Relaxed crystal structures

KCl·H2O (Pmma), relaxed in r2SCAN+rVV10:
{"group": "Pmma", "cell": {"a": 7.805, "b": 4.373, "c": 5.306}, "sites": [["K", "2a", 0, 0, 0], ["O", "2e", 0.25, 0, 0.3593], ["H", "4k", 0.25, 0.175, 0.4735], ["Cl", "2f", 0.25, 0.5, 0.7899]]}

Be(OH)2 (P212121), relaxed in r2SCAN+rVV10:
{"group": "P2_12_12_1", "cell": {"a": 4.455, "b": 4.587, "c": 7.115}, "sites": [["Be", "4a", 0.0598, 0.6695, 0.6261], ["O", "4a", 0.1332, 0.1584, 0.0695], ["O", "4a", 0.1221, 0.3437, 0.709], ["H", "4a", 0.9809, 0.1507, 0.1684], ["H", "4a", 0.2958, 0.8001, 0.1215]]}

Be9H4O7 (I-4m2), relaxed in r2SCAN+rVV10:
{"group": "I-4m2", "cell": {"a": 2.649, "c": 41.261}, "sites": [["Be", "2a", 0, 0, 0], ["Be", "4e", 0, 0, 0.5464], ["Be", "4e", 0, 0, 0.0922], ["Be", "4e", 0, 0, 0.181], ["Be", "4e", 0, 0, 0.7268], ["O", "4f", 0, 0.5, 0.0232], ["O", "4f", 0, 0.5, 0.9305], ["O", "4f", 0, 0.5, 0.2037], ["O", "2d", 0, 0.5, 0.75], ["H", "4f", 0, 0.5, 0.1108], ["H", "4f", 0, 0.5, 0.8376]]}

Be(OH)2 (P42/nmc), relaxed in r2SCAN+rVV10:
{"group": "P4_2/nmc", "origin": 1, "cell": {"a": 2.792, "c": 8.394}, "sites": [["Be", "2a", 0, 0, 0], ["O", "4d", 0, 0.5, 0.1044], ["H", "4d", 0, 0.5, 0.2185]]}

Be(OH)2 (Aea2), relaxed in r2SCAN+rVV10:
{"group": "Aea2", "cell": {"a": 8.607, "b": 3.9, "c": 3.898}, "sites": [["Be", "4a", 0, 0, 0], ["O", "8b", 0.1041, 0.2529, 0.2523], ["H", "8b", 0.1662, 0.1063, 0.3996]]}

(H3O)Cl (R3m), relaxed in r2SCAN+rVV10:
{"group": "R3m", "cell": {"a": 4.829, "c": 8.051}, "sites": [["Cl", "3a", 0, 0, 0], ["O", "3a", 0, 0, 0.4518], ["H", "9b", 0.8854, 0.1146, 0.4105]]}

NaCl·H2O (Pmma), relaxed in r2SCAN+rVV10:
{"group": "Pmma", "cell": {"a": 6.555, "b": 3.981, "c": 5.25}, "sites": [["Na", "2a", 0, 0, 0], ["O", "2e", 0.25, 0, 0.3182], ["H", "4k", 0.25, 0.1901, 0.4355], ["Cl", "2f", 0.25, 0.5, 0.7848]]}
